Zr3TaGe2 (P-3m1)

Zr3TaGe2 was modelled from Ti3TaSn2 (P-3m1; itself a constructed crystal) by replacing Ti by Zr, then replacing Sn by Ge.

r2SCAN: meta-GGA DFT (VASP), gave the structure
HSE06: hybrid DFT (VASP), at the r2SCAN geometry
PBEsol: plane-wave DFT (VASP), relaxed for itself
PBEsol+SOC: plane-wave DFT (GPAW), at the r2SCAN geometry

Computing times, on virtual CPUs of a shared AMD EPYC server
Method | k-points | One run
r2SCAN (VASP) | 8×8×6 | not given
r2SCAN (GPAW) | 8×8×6 | 2.4 min on 8 CPUs
PBEsol (VASP) | 8×8×6 | not given
PBEsol+SOC (GPAW) | 8×8×6 | 3.1 min on 2 CPUs
TPSS (VASP) | 8×8×6 | not given
HSE06 (VASP) | 6×6×6 | not given
HSE12 (VASP) | 6×6×6 | not given
RPA@r2SCAN (VASP) | n/a | not given
One run is the wall time to compute the 6-atom cell from scratch, at fixed geometry with those k-points, plus any analysis of its bands, orbitals and charges, which differs between methods. HSE06 (VASP) takes its exact exchange from every second k-point along each axis. HSE12 (VASP) takes its exact exchange from every second k-point along each axis. The RPA's time for a cell covers about twenty starts of its program, on the primitive cell and several k-meshes, which count as one run.

HSE06 tends to make a metal's bands too wide and its moments too large, so a GGA is often nearer to measurement. The density of states is a broadened average over interpolated bands, and can be 20% or more from the value at the Fermi level itself.

Trigonal, P-3m1 (No. 164), with a = 4.785 Å, c = 5.715 Å
Zr 1a (0, 0, 0), 2d (1/3, 2/3, 0.279)
Ge 2d (2/3, 1/3, 0.237)
Ta 1b (0, 0, 1/2)

Property | Method and value
Formation energy (eV/atom) | r2SCAN gives −0.512, PBEsol gives −0.532
Volume per atom (Å³) | r2SCAN gives 18.88, PBEsol gives 18.39
Density of states at E_F (states/eV per atom) | r2SCAN gives 0.52, HSE06 gives 0.33, PBEsol gives 0.61, PBEsol+SOC gives 0.61

It has no band gap in r2SCAN, and the states at the Fermi level are mainly Zr d and Ta d. It has none in HSE06 or HSE12 either.

At 0 K, the machine-learned potential PET-OMat-S finds no imaginary vibration in a supercell of 48 atoms. The RPA's numerical error is about 5 meV per atom in a crystal with a clear gap and 15 in one without, or at times three times that, so it doesn't resolve smaller differences. In RPA@r2SCAN (VASP), at the r2SCAN geometry, this crystal's formation energy from the elements is −0.506 eV/atom.